Relaxed point defects in SrScYO4 (Pnma)

Each is one defect in a periodic cell, named by the atoms that it adds and removes. Nearby atoms may have rearranged, and its site needn't be the most stable one. Unless it was free, the lattice is the bulk crystal's, which may come from another functional.

One interstitial K atom (KO48Sc12Sr12Y12, charge +1), loosely relaxed in r2SCAN:
85
Lattice="0 -9.9047 0 -9.9839 0 0 0 0 -11.5701" pbc="T T T"
O -8.775 -7.431 -11.266
O -8.768 -4.13 -11.316
O -8.77 -0.824 -11.317
O -5.786 -7.431 -10.791
O -5.81 -4.126 -10.828
O -5.817 -0.834 -10.831
Sc -4.495 -2.462 -10.505
Sc -4.354 -9.051 -10.373
Sc -4.358 -5.784 -10.371
Y -0.84 -4.131 -10.353
Y -0.839 -0.823 -10.355
Y -0.874 -7.429 -10.321
O -3.088 -0.771 -10.051
O -3.078 -4.195 -10.008
Sr -7.524 -9.087 -9.838
Sr -7.525 -5.776 -9.837
Sr -7.584 -2.478 -9.829
O -3.06 -7.432 -9.715
O -0.288 -9.088 -8.983
O -0.281 -5.773 -8.985
O -0.217 -2.476 -8.981
O -5.409 -2.474 -8.518
O -5.222 -9.118 -8.436
O -5.23 -5.743 -8.437
K -2.865 -2.458 -8.268
O -8.012 -7.432 -7.764
O -8.041 -4.12 -7.691
O -8.042 -0.834 -7.689
Sr -2.544 -9.101 -7.6
Sr -2.548 -5.743 -7.611
Sc -9.342 -9.055 -7.121
Y -5.824 -7.429 -7.126
Sc -9.341 -5.808 -7.122
Y -5.839 -4.115 -7.099
Sc -9.26 -2.478 -7.122
Y -5.841 -0.837 -7.096
O -0.731 -7.43 -6.636
O -0.722 -4.291 -6.586
O -0.726 -0.666 -6.585
O -3.747 -7.428 -6.145
O -3.814 -4.072 -6.047
O -3.813 -0.881 -6.046
Sr -2.007 -2.481 -5.81
O -6.174 -9.068 -5.548
O -6.174 -5.791 -5.548
O -6.307 -2.478 -5.497
O -9.158 -9.023 -4.968
O -9.154 -5.839 -4.969
O -9.421 -2.478 -5.009
Y -4.114 -9.067 -4.569
Y -4.112 -5.791 -4.573
Sc -0.62 -7.429 -4.549
Sc -0.448 -4.383 -4.434
Sc -0.457 -0.573 -4.431
Y -4.448 -2.474 -4.262
Sr -7.37 -7.431 -4.034
Sr -7.405 -4.171 -4.038
Sr -7.41 -0.785 -4.042
O -1.898 -9.053 -3.917
O -1.896 -5.8 -3.917
O -2.222 -2.471 -3.565
O -4.706 -7.427 -3.226
O -4.86 -4.256 -3.197
O -4.864 -0.695 -3.195
O -9.71 -7.428 -2.651
O -9.602 -4.158 -2.638
O -9.603 -0.797 -2.638
O -6.951 -2.475 -2.023
O -6.963 -9.051 -1.929
O -6.961 -5.806 -1.928
Sr -2.432 -7.427 -1.8
Sr -2.506 -4.134 -1.707
Sr -2.513 -0.819 -1.696
Y -9.121 -9.049 -1.269
Sc -5.621 -7.427 -1.305
Y -9.119 -5.809 -1.267
Sc -5.718 -4.183 -1.306
Y -9.117 -2.478 -1.306
Sc -5.723 -0.766 -1.309
O -4.325 -2.478 -0.956
O -4.275 -9.054 -0.878
O -4.273 -5.8 -0.876
O -1.188 -9.056 -0.333
O -1.188 -5.8 -0.333
O -1.176 -2.479 -0.34

One interstitial K atom (KO48Sc12Sr12Y12, charge -1), loosely relaxed in r2SCAN:
85
Lattice="0 -9.9047 0 -9.9839 0 0 0 0 -11.5701" pbc="T T T"
O -8.757 -7.428 -11.294
O -8.777 -4.209 -11.238
O -8.768 -0.743 -11.241
O -5.711 -7.43 -10.775
O -5.814 -4.455 -10.839
O -5.793 -0.511 -10.832
Sc -5.582 -2.489 -10.63
Sc -4.29 -9.008 -10.276
Y -0.857 -7.431 -10.29
Sc -4.296 -5.838 -10.279
Y -0.767 -4.231 -10.271
K -3.124 -2.451 -10.329
Y -0.753 -0.717 -10.269
Sr -7.513 -9.028 -9.795
Sr -7.523 -5.835 -9.787
O -3.015 -7.416 -9.64
Sr -7.971 -2.477 -9.555
O -2.814 -4.618 -9.49
O -2.792 -0.294 -9.493
O -0.114 -9.019 -8.934
O -0.13 -5.835 -8.934
O -0.355 -2.475 -8.926
O -5.439 -2.479 -8.519
O -5.295 -9.058 -8.402
O -5.297 -5.799 -8.403
O -7.99 -7.426 -7.576
O -8.041 -4.16 -7.601
O -8.037 -0.793 -7.602
Sr -2.469 -9.046 -7.471
Sr -2.479 -5.815 -7.488
Sr -2.484 -2.483 -7.42
Y -5.823 -4.136 -7.086
Y -5.82 -0.821 -7.088
Sc -9.276 -9.063 -7.015
Y -5.803 -7.428 -7.04
Sc -9.285 -5.794 -7.014
Sc -9.358 -2.477 -6.954
O -0.704 -7.427 -6.562
O -0.742 -4.117 -6.551
O -0.74 -0.839 -6.551
O -3.755 -7.43 -6.056
O -3.772 -4.114 -6.093
O -3.772 -0.842 -6.093
O -6.155 -9.092 -5.489
O -6.156 -5.768 -5.489
O -6.168 -2.477 -5.537
O -9.2 -9.08 -4.928
O -9.202 -5.775 -4.927
O -9.201 -2.477 -4.923
Y -4.106 -9.079 -4.516
Sc -0.59 -7.429 -4.493
Y -4.103 -5.781 -4.52
Sc -0.603 -4.132 -4.462
Y -4.15 -2.478 -4.5
Sc -0.602 -0.822 -4.464
Sr -7.428 -4.124 -4.077
Sr -7.429 -0.832 -4.078
Sr -7.382 -7.427 -4.016
O -1.911 -9.086 -3.884
O -1.911 -5.773 -3.877
O -1.937 -2.476 -3.898
O -4.675 -7.429 -3.192
O -4.62 -4.147 -3.175
O -4.615 -0.811 -3.169
O -9.68 -7.429 -2.619
O -9.694 -4.105 -2.573
O -9.694 -0.848 -2.574
O -6.949 -2.477 -2.304
O -6.918 -9.052 -1.98
O -6.921 -5.812 -1.983
Sr -2.402 -7.428 -1.781
Sr -2.374 -4.136 -1.784
Sr -2.367 -0.811 -1.788
Sc -5.653 -4.212 -1.369
Sc -5.654 -0.754 -1.362
Y -9.098 -9.076 -1.28
Sc -5.561 -7.433 -1.267
Y -9.099 -5.78 -1.278
Y -8.899 -2.477 -1.192
O -4.167 -9.058 -0.868
O -4.17 -5.8 -0.871
O -4.449 -2.489 -0.825
O -1.172 -9.057 -0.317
O -1.177 -5.799 -0.314
O -1.15 -2.473 -0.28

One interstitial K atom (KO48Sc12Sr12Y12, atomic moments summing to 0.8 μB), loosely relaxed in r2SCAN:
85
Lattice="0 -9.9047 0 -9.9839 0 0 0 0 -11.5701" pbc="T T T"
O -8.749 -7.429 -11.293
O -8.769 -4.161 -11.235
O -8.762 -0.792 -11.236
O -5.84 -4.435 -10.886
O -5.823 -0.528 -10.882
O -5.714 -7.43 -10.788
Sc -5.573 -2.486 -10.608
K -3.105 -2.457 -10.363
Sc -4.3 -9.009 -10.277
Y -0.858 -7.43 -10.289
Sc -4.304 -5.84 -10.279
Y -0.777 -4.24 -10.264
Y -0.766 -0.711 -10.262
Sr -7.512 -9.033 -9.806
Sr -7.52 -5.83 -9.801
O -3.026 -7.42 -9.651
O -2.829 -4.622 -9.498
Sr -8.019 -2.479 -9.481
O -2.812 -0.301 -9.499
O -0.105 -9.025 -8.937
O -0.118 -5.83 -8.937
O -0.402 -2.476 -8.926
O -5.472 -2.478 -8.535
O -5.32 -9.072 -8.416
O -5.322 -5.787 -8.416
O -7.993 -7.427 -7.572
O -8.057 -4.123 -7.575
O -8.055 -0.831 -7.575
Sr -2.466 -9.047 -7.483
Sr -2.472 -5.812 -7.494
Sr -2.495 -2.48 -7.446
Y -5.805 -7.43 -7.051
Y -5.83 -4.136 -7.071
Y -5.829 -0.818 -7.072
Sc -9.274 -9.06 -7.01
Sc -9.281 -5.797 -7.008
Sc -9.391 -2.477 -6.903
O -0.694 -7.428 -6.562
O -0.745 -4.112 -6.544
O -0.743 -0.842 -6.545
O -3.758 -7.429 -6.074
O -3.773 -4.113 -6.108
O -3.772 -0.842 -6.108
O -6.159 -9.096 -5.492
O -6.158 -5.763 -5.492
O -6.164 -2.477 -5.508
O -9.192 -9.085 -4.922
O -9.193 -5.771 -4.922
O -9.199 -2.476 -4.902
Y -4.099 -9.074 -4.533
Sc -0.578 -7.429 -4.49
Y -4.097 -5.785 -4.535
Sc -0.609 -4.145 -4.462
Y -4.121 -2.477 -4.519
Sc -0.608 -0.809 -4.464
Sr -7.421 -4.119 -4.051
Sr -7.42 -0.835 -4.05
Sr -7.373 -7.428 -4.025
O -1.907 -9.083 -3.886
O -1.907 -5.775 -3.882
O -1.927 -2.476 -3.889
O -4.666 -7.429 -3.2
O -4.612 -4.143 -3.192
O -4.608 -0.812 -3.188
O -9.669 -7.429 -2.608
O -9.696 -4.114 -2.574
O -9.697 -0.838 -2.574
O -6.935 -2.475 -2.097
O -6.9 -9.055 -1.989
O -6.903 -5.807 -1.993
Sr -2.386 -7.428 -1.783
Sr -2.363 -4.143 -1.794
Sr -2.356 -0.805 -1.797
Sc -5.591 -4.249 -1.395
Sc -5.59 -0.713 -1.391
Y -9.077 -9.074 -1.277
Sc -5.555 -7.433 -1.279
Y -9.078 -5.783 -1.275
Y -9.003 -2.476 -1.219
O -4.156 -9.057 -0.876
O -4.159 -5.8 -0.877
O -4.455 -2.484 -0.837
O -1.153 -9.061 -0.313
O -1.157 -5.796 -0.311
O -1.161 -2.475 -0.299
